Relaxed structures from a DFT study of these cases:
- Ge in place of one Mo atom 1.2 Å below the Si-terminated hexagonal MoSi2(10-11) surface
- Ge in place of one Mo atom 1.7 Å below the Si-terminated hexagonal MoSi2(10-11) surface
- Ge in place of one Mo atom 2.4 Å below the Si-terminated hexagonal MoSi2(10-11) surface
- Ge in place of one Mo atom 4.6 Å below the Si-terminated hexagonal MoSi2(10-11) surface

They can include metastable forms, forms that only their symmetry keeps from distorting, and reference structures, such as a clean host or a free molecule. Many lattices were held, and may come from another functional. Learned potentials proposed many of the starting structures, and made any amorphous part.

A slab (1 Ge, 17 Mo and 40 Si atoms), relaxed in rev-vdW-DF2 with the first 18 atoms held:
58
Lattice="8.0505 0 0 -2.6412 8.8361 0 0 0 23.8" pbc="T T F"
Si 4.406 2.539 5.5
Si 6.859 3.272 5.518
Si 3.085 6.957 5.5
Si 5.538 7.69 5.518
Si 1.932 0.578 6.096
Si 0.611 4.996 6.096
Mo 4.406 0.114 6.648
Si 6.879 0.835 6.639
Mo 3.085 4.532 6.648
Si 5.559 5.253 6.639
Mo 0.622 2.592 7.217
Mo -0.699 7.01 7.217
Si 3.085 2.107 7.795
Mo 5.548 2.862 7.786
Si 1.764 6.525 7.795
Mo 4.228 7.28 7.786
Si 0.632 0.189 8.338
Si -0.689 4.607 8.338
Si 5.506 0.479 8.892
Si 1.744 4.176 8.872
Si 4.179 4.899 8.893
Si 0.433 8.591 8.872
Si 7.317 2.185 9.5
Si 5.989 6.602 9.497
Si 2.894 6.863 10.045
Mo 1.729 1.722 10.075
Si 4.202 2.442 10.057
Mo 0.408 6.138 10.065
Mo 5.981 4.215 10.608
Mo 4.674 8.632 10.607
Mo 4.192 0.042 11.192
Si 0.39 3.705 11.21
Mo 2.865 4.464 11.191
Si -0.923 8.129 11.194
Si 5.991 1.783 11.703
Si 4.668 6.208 11.765
Si -0.955 5.763 12.324
Si 0.389 1.326 12.42
Si 2.811 2.134 12.406
Si 1.522 6.476 12.367
Si 4.617 3.825 12.999
Si 3.279 8.234 12.983
Mo 7.038 3.286 13.395
Mo -2.274 7.784 13.376
Si 1.526 4 13.512
Si 0.167 8.425 13.482
Mo 4.546 1.356 14.093
Mo 3.361 5.827 14.077
Mo 0.166 6.024 14.53
Si 7.081 0.991 14.578
Si 5.809 5.282 14.847
Si 1.946 7.772 15.174
Si 3.529 3.551 15.361
Ge 2.15 1.363 15.548
Si 0.264 3.436 15.723
Si 4.523 7.65 15.734
Si 5.912 2.909 15.8
Si -1.19 7.627 15.856

A slab (1 Ge, 17 Mo and 40 Si atoms), relaxed in rev-vdW-DF2 with the first 18 atoms held:
58
Lattice="8.0505 0 0 -2.6412 8.8361 0 0 0 23.8" pbc="T T F"
Si 4.406 2.539 5.5
Si 6.859 3.272 5.518
Si 3.085 6.957 5.5
Si 5.538 7.69 5.518
Si 1.932 0.578 6.096
Si 0.611 4.996 6.096
Mo 4.406 0.114 6.648
Si 6.879 0.835 6.639
Mo 3.085 4.532 6.648
Si 5.559 5.253 6.639
Mo 0.622 2.592 7.217
Mo -0.699 7.01 7.217
Si 3.085 2.107 7.795
Mo 5.548 2.862 7.786
Si 1.764 6.525 7.795
Mo 4.228 7.28 7.786
Si 0.632 0.189 8.338
Si -0.689 4.607 8.338
Si 5.508 0.482 8.892
Si 1.744 4.174 8.877
Si 4.179 4.896 8.895
Si 0.436 8.593 8.866
Si 7.32 2.19 9.501
Si 5.99 6.597 9.489
Si 2.891 6.866 10.041
Mo 1.728 1.725 10.078
Si 4.2 2.444 10.059
Mo 0.41 6.137 10.062
Mo 5.978 4.214 10.617
Mo 4.678 8.634 10.605
Mo 4.193 0.046 11.179
Si 0.389 3.705 11.226
Mo 2.862 4.466 11.208
Si -0.925 8.127 11.174
Si 5.998 1.79 11.705
Si 4.663 6.202 11.744
Si -0.952 5.768 12.308
Si 0.396 1.324 12.434
Si 2.813 2.141 12.405
Si 1.519 6.48 12.361
Si 4.611 3.824 13.034
Si 3.296 8.24 12.977
Mo 7.049 3.298 13.426
Mo -2.279 7.772 13.356
Si 0.153 8.451 13.441
Si 1.513 3.992 13.573
Mo 4.585 1.334 14.052
Mo 3.342 5.843 14.067
Mo 0.124 6.085 14.521
Si 7.102 1.007 14.59
Si 5.765 5.367 14.764
Si 1.932 7.784 15.13
Si 3.263 3.686 15.498
Ge 2.475 1.341 15.589
Si 5.564 2.891 15.773
Si 4.523 7.713 15.757
Si -1.189 7.791 15.791
Si -0.447 3.984 15.938

A slab (1 Ge, 17 Mo and 40 Si atoms), relaxed in rev-vdW-DF2 with the first 18 atoms held:
58
Lattice="8.0505 0 0 -2.6412 8.8361 0 0 0 23.8" pbc="T T F"
Si 4.406 2.539 5.5
Si 6.859 3.272 5.518
Si 3.085 6.957 5.5
Si 5.538 7.69 5.518
Si 1.932 0.578 6.096
Si 0.611 4.996 6.096
Mo 4.406 0.114 6.648
Si 6.879 0.835 6.639
Mo 3.085 4.532 6.648
Si 5.559 5.253 6.639
Mo 0.622 2.592 7.217
Mo -0.699 7.01 7.217
Si 3.085 2.107 7.795
Mo 5.548 2.862 7.786
Si 1.764 6.525 7.795
Mo 4.228 7.28 7.786
Si 0.632 0.189 8.338
Si -0.689 4.607 8.338
Si 5.498 0.47 8.899
Si 1.745 4.174 8.86
Si 4.186 4.891 8.888
Si 0.425 8.59 8.862
Si 7.301 2.172 9.506
Si 5.989 6.608 9.508
Si 2.89 6.862 10.032
Mo 1.719 1.718 10.084
Si 4.211 2.44 10.054
Mo 0.4 6.13 10.063
Mo 5.981 4.209 10.648
Mo 4.675 8.633 10.626
Mo 4.179 0.046 11.14
Si 0.368 3.699 11.185
Mo 2.855 4.449 11.15
Si -0.911 8.122 11.229
Si 5.998 1.785 11.771
Si 4.649 6.204 11.753
Si -0.968 5.758 12.348
Si 1.465 6.541 12.346
Si 2.854 2.101 12.394
Si 0.406 1.319 12.462
Si 3.26 8.189 12.927
Si 4.653 3.827 12.98
Si 1.517 4.024 13.356
Mo -2.295 7.771 13.406
Mo -0.958 3.286 13.558
Si 0.11 8.525 13.58
Mo 3.291 5.786 13.946
Mo 4.638 1.349 13.982
Mo 0.176 6.07 14.521
Si 7.104 0.855 14.58
Si 5.759 5.322 14.911
Si 1.995 7.816 15.118
Ge 3.178 3.277 15.247
Si 5.636 3.013 15.75
Si 0.812 3.996 15.734
Si 4.42 7.305 15.686
Si -1.297 7.502 15.979
Si -0.365 2.13 16.456

A slab (1 Ge, 17 Mo and 40 Si atoms), relaxed in rev-vdW-DF2 with the first 18 atoms held:
58
Lattice="8.0505 0 0 -2.6412 8.8361 0 0 0 23.8" pbc="T T F"
Si 4.406 2.539 5.5
Si 6.859 3.272 5.518
Si 3.085 6.957 5.5
Si 5.538 7.69 5.518
Si 1.932 0.578 6.096
Si 0.611 4.996 6.096
Mo 4.406 0.114 6.648
Si 6.879 0.835 6.639
Mo 3.085 4.532 6.648
Si 5.559 5.253 6.639
Mo 0.622 2.592 7.217
Mo -0.699 7.01 7.217
Si 3.085 2.107 7.795
Mo 5.548 2.862 7.786
Si 1.764 6.525 7.795
Mo 4.228 7.28 7.786
Si 0.632 0.189 8.338
Si -0.689 4.607 8.338
Si 5.497 0.477 8.889
Si 1.751 4.17 8.879
Si 4.182 4.904 8.892
Si 0.427 8.591 8.873
Si 7.309 2.183 9.496
Si 5.989 6.6 9.508
Si 4.213 2.436 10.045
Si 2.887 6.859 10.048
Mo 1.733 1.725 10.07
Mo 0.419 6.135 10.078
Mo 5.974 4.206 10.585
Mo 4.659 8.634 10.613
Mo 4.178 0.04 11.183
Si 0.387 3.72 11.206
Mo 2.853 4.488 11.223
Si -0.912 8.115 11.221
Si 5.954 1.78 11.738
Si 4.665 6.193 11.743
Si 0.343 1.368 12.311
Si -0.953 5.762 12.335
Si 2.8 2.088 12.366
Si 1.564 6.442 12.426
Si 3.305 8.175 12.997
Si 4.525 3.869 13.067
Mo 7.029 3.356 13.361
Mo -2.279 7.725 13.388
Si 1.515 4.097 13.546
Si 0.149 8.477 13.547
Mo 4.651 1.374 14.013
Mo 1.381 1.669 14.549
Mo 0.2 6.053 14.605
Si 7.079 0.93 14.685
Si 5.795 5.444 14.769
Si 1.98 7.903 15.135
Si 3.286 3.113 15.3
Si 5.749 3.131 15.733
Si 0.052 3.561 15.721
Si 4.403 7.202 15.724
Si -1.34 8.113 15.804
Ge 2.464 5.367 15.935

A slab (1 Ge, 17 Mo and 40 Si atoms), relaxed in rev-vdW-DF2 with the first 18 atoms held:
58
Lattice="8.0505 0 0 -2.6412 8.8361 0 0 0 23.8" pbc="T T F"
Si 4.406 2.539 5.5
Si 6.859 3.272 5.518
Si 3.085 6.957 5.5
Si 5.538 7.69 5.518
Si 1.932 0.578 6.096
Si 0.611 4.996 6.096
Mo 4.406 0.114 6.648
Si 6.879 0.835 6.639
Mo 3.085 4.532 6.648
Si 5.559 5.253 6.639
Mo 0.622 2.592 7.217
Mo -0.699 7.01 7.217
Si 3.085 2.107 7.795
Mo 5.548 2.862 7.786
Si 1.764 6.525 7.795
Mo 4.228 7.28 7.786
Si 0.632 0.189 8.338
Si -0.689 4.607 8.338
Si 5.498 0.479 8.89
Si 1.749 4.171 8.875
Si 4.178 4.906 8.894
Si 0.425 8.589 8.876
Si 7.305 2.184 9.502
Si 5.984 6.601 9.515
Si 4.21 2.429 10.047
Mo 1.731 1.724 10.067
Mo 0.41 6.133 10.066
Si 2.88 6.86 10.055
Mo 5.966 4.197 10.603
Mo 4.659 8.632 10.612
Mo 4.18 0.042 11.189
Si 0.398 3.715 11.221
Mo 2.848 4.489 11.213
Si -0.904 8.121 11.231
Si 5.942 1.776 11.762
Si 4.649 6.191 11.75
Si 0.336 1.368 12.304
Si -0.944 5.781 12.298
Si 2.788 2.081 12.381
Si 1.557 6.441 12.452
Si 4.52 3.82 13.037
Si 3.283 8.188 13.026
Mo 7.03 3.356 13.368
Mo -2.305 7.723 13.37
Si 1.499 4.156 13.574
Si 0.15 8.487 13.599
Mo 4.654 1.38 14.074
Mo 1.387 1.686 14.543
Mo 0.091 6.073 14.538
Si 5.739 5.409 14.623
Si 7.095 0.941 14.668
Si 2.034 7.639 15.123
Si 3.232 3.191 15.264
Si 5.886 3.039 15.748
Si 0.171 3.698 15.735
Si 4.446 7.254 15.723
Si -1.315 8.141 15.789
Ge 4.339 4.847 16.755

A slab (1 Ge, 17 Mo and 40 Si atoms), relaxed in rev-vdW-DF2 with the first 18 atoms held:
58
Lattice="8.0505 0 0 -2.6412 8.8361 0 0 0 23.8" pbc="T T F"
Si 4.406 2.539 5.5
Si 6.859 3.272 5.518
Si 3.085 6.957 5.5
Si 5.538 7.69 5.518
Si 1.932 0.578 6.096
Si 0.611 4.996 6.096
Mo 4.406 0.114 6.648
Si 6.879 0.835 6.639
Mo 3.085 4.532 6.648
Si 5.559 5.253 6.639
Mo 0.622 2.592 7.217
Mo -0.699 7.01 7.217
Si 3.085 2.107 7.795
Mo 5.548 2.862 7.786
Si 1.764 6.525 7.795
Mo 4.228 7.28 7.786
Si 0.632 0.189 8.338
Si -0.689 4.607 8.338
Si 5.497 0.477 8.902
Si 1.742 4.171 8.873
Si 4.183 4.887 8.891
Si 0.424 8.594 8.873
Si 7.302 2.175 9.491
Si 5.991 6.618 9.512
Si 2.889 6.864 10.038
Mo 1.719 1.714 10.075
Si 4.215 2.428 10.053
Mo 0.407 6.14 10.062
Mo 4.66 8.627 10.646
Mo 5.969 4.207 10.657
Mo 4.191 0.048 11.18
Si 0.371 3.686 11.2
Mo 2.849 4.455 11.167
Si -0.912 8.123 11.246
Si 4.659 6.177 11.721
Si 5.967 1.838 11.869
Si 0.366 1.396 12.343
Si -0.95 5.736 12.339
Si 2.833 2.09 12.37
Si 1.491 6.51 12.369
Si 4.718 3.783 12.946
Si 3.281 8.229 12.966
Mo 5.743 7.702 13.413
Si 1.458 4.061 13.476
Si 0.179 8.485 13.553
Mo 3.353 5.766 13.936
Mo 4.653 1.385 14.032
Mo 1.437 1.652 14.537
Mo 0.166 6.05 14.527
Si 7.125 0.867 14.647
Si 5.811 5.45 14.807
Si 3.205 3.345 15.127
Si 1.996 7.714 15.162
Si 0.178 3.647 15.522
Ge 5.797 2.943 15.816
Si 4.435 7.402 15.836
Si -1.188 8.052 15.791
Si 4.212 5.003 16.61

A slab (1 Ge, 17 Mo and 40 Si atoms), relaxed in rev-vdW-DF2 with the first 18 atoms held:
58
Lattice="8.0505 0 0 -2.6412 8.8361 0 0 0 23.8" pbc="T T F"
Si 4.406 2.539 5.5
Si 6.859 3.272 5.518
Si 3.085 6.957 5.5
Si 5.538 7.69 5.518
Si 1.932 0.578 6.096
Si 0.611 4.996 6.096
Mo 4.406 0.114 6.648
Si 6.879 0.835 6.639
Mo 3.085 4.532 6.648
Si 5.559 5.253 6.639
Mo 0.622 2.592 7.217
Mo -0.699 7.01 7.217
Si 3.085 2.107 7.795
Mo 5.548 2.862 7.786
Si 1.764 6.525 7.795
Mo 4.228 7.28 7.786
Si 0.632 0.189 8.338
Si -0.689 4.607 8.338
Si 1.768 4.187 8.839
Si 5.503 0.464 8.89
Si 4.204 4.885 8.894
Si 0.433 8.592 8.857
Si 7.287 2.17 9.51
Si 5.983 6.617 9.506
Si 4.205 2.431 10.039
Si 2.903 6.86 10.039
Mo 1.713 1.717 10.088
Mo 0.403 6.132 10.057
Mo 4.659 8.641 10.648
Mo 5.975 4.212 10.693
Si 0.467 3.729 11.061
Mo 4.195 0.01 11.172
Mo 2.877 4.461 11.175
Si -0.911 8.161 11.186
Si 5.904 1.762 11.813
Si 4.66 6.183 11.763
Si -0.93 5.919 12.267
Si 0.397 1.294 12.394
Si 2.837 2.045 12.368
Si 1.572 6.491 12.366
Si 4.593 3.762 12.952
Si 3.336 8.24 13.009
Ge -0.753 3.576 13.292
Mo -2.26 7.721 13.399
Si 0.223 8.431 13.493
Si 1.721 4.034 13.566
Mo 4.65 1.326 14.019
Mo 3.403 5.785 14.043
Mo 0.211 6.007 14.486
Mo 1.547 1.587 14.561
Si 7.196 0.778 14.867
Si 5.811 5.584 15.043
Si 1.993 7.725 15.148
Si 3.362 3.304 15.265
Si 5.952 3.091 15.448
Si 0.343 3.553 15.697
Si -1.051 7.97 15.735
Si 4.53 7.447 15.867

A slab (1 Ge, 17 Mo and 40 Si atoms), relaxed in rev-vdW-DF2 with the first 18 atoms held:
58
Lattice="8.0505 0 0 -2.6412 8.8361 0 0 0 23.8" pbc="T T F"
Si 4.406 2.539 5.5
Si 6.859 3.272 5.518
Si 3.085 6.957 5.5
Si 5.538 7.69 5.518
Si 1.932 0.578 6.096
Si 0.611 4.996 6.096
Mo 4.406 0.114 6.648
Si 6.879 0.835 6.639
Mo 3.085 4.532 6.648
Si 5.559 5.253 6.639
Mo 0.622 2.592 7.217
Mo -0.699 7.01 7.217
Si 3.085 2.107 7.795
Mo 5.548 2.862 7.786
Si 1.764 6.525 7.795
Mo 4.228 7.28 7.786
Si 0.632 0.189 8.338
Si -0.689 4.607 8.338
Si 4.268 4.917 8.814
Si 5.523 0.449 8.881
Si 1.712 4.163 8.856
Si 0.433 8.607 8.862
Si 7.325 2.178 9.5
Si 6.016 6.632 9.528
Si 4.309 2.339 9.983
Si 2.874 6.931 10.043
Mo 1.776 1.768 10.066
Mo 0.392 6.145 10.114
Mo 5.94 4.215 10.649
Mo 4.691 8.654 10.639
Mo 4.207 0.068 11.197
Si 0.358 3.791 11.155
Ge 3.029 4.337 11.154
Si -0.892 8.144 11.258
Si 6.005 1.833 11.782
Si 4.679 6.256 11.847
Si 0.396 1.401 12.339
Si 2.838 1.986 12.407
Si -0.925 5.807 12.393
Si 1.508 6.605 12.443
Si 4.784 3.942 13.135
Si 3.341 8.309 13.053
Mo -0.857 3.399 13.382
Mo -2.263 7.811 13.432
Si 0.233 8.53 13.587
Si 1.515 4.166 13.774
Mo 4.703 1.47 14.04
Mo 3.4 5.888 14.092
Mo 1.516 1.723 14.551
Mo 0.193 6.171 14.62
Si 7.167 0.968 14.816
Si 5.848 5.51 14.954
Si 3.357 3.39 15.185
Si 2.014 7.888 15.224
Si 5.905 3.145 15.717
Si 0.189 3.693 15.834
Si 4.539 7.56 15.829
Si -1.133 8.123 15.804

A slab (1 Ge, 17 Mo and 40 Si atoms), relaxed in rev-vdW-DF2 with the first 18 atoms held:
58
Lattice="8.0505 0 0 -2.6412 8.8361 0 0 0 23.8" pbc="T T F"
Si 4.406 2.539 5.5
Si 6.859 3.272 5.518
Si 3.085 6.957 5.5
Si 5.538 7.69 5.518
Si 1.932 0.578 6.096
Si 0.611 4.996 6.096
Mo 4.406 0.114 6.648
Si 6.879 0.835 6.639
Mo 3.085 4.532 6.648
Si 5.559 5.253 6.639
Mo 0.622 2.592 7.217
Mo -0.699 7.01 7.217
Si 3.085 2.107 7.795
Mo 5.548 2.862 7.786
Si 1.764 6.525 7.795
Mo 4.228 7.28 7.786
Si 0.632 0.189 8.338
Si -0.689 4.607 8.338
Si 5.488 0.507 8.894
Si 1.726 4.125 8.883
Si 4.245 4.905 8.857
Si 0.428 8.614 8.854
Si 7.308 2.174 9.48
Si 6.028 6.63 9.508
Mo 1.742 1.751 10.043
Si 4.223 2.459 10.024
Si 2.876 6.992 10.002
Mo 0.423 6.142 10.133
Mo 5.972 4.234 10.636
Mo 4.681 8.662 10.626
Si 0.341 3.734 11.149
Mo 4.179 0.088 11.185
Si -0.908 8.159 11.255
Ge 2.668 4.785 11.438
Si 5.98 1.849 11.743
Si 4.715 6.268 11.767
Si 0.373 1.407 12.333
Si 2.807 2.086 12.354
Si -0.939 5.808 12.398
Si 1.402 6.747 12.509
Si 4.751 3.949 13.019
Si 3.321 8.341 13.027
Mo -0.899 3.402 13.375
Mo -2.3 7.822 13.413
Si 0.168 8.602 13.618
Si 1.438 4.19 13.851
Mo 4.661 1.497 13.999
Mo 3.34 5.889 14.001
Mo 1.476 1.756 14.547
Mo 0.137 6.208 14.633
Si 7.124 1 14.792
Si 5.78 5.502 14.909
Si 3.349 3.424 15.135
Si 1.995 7.907 15.221
Si 5.845 3.157 15.698
Si 4.476 7.539 15.789
Si -1.211 8.156 15.805
Si 0.109 3.694 15.867
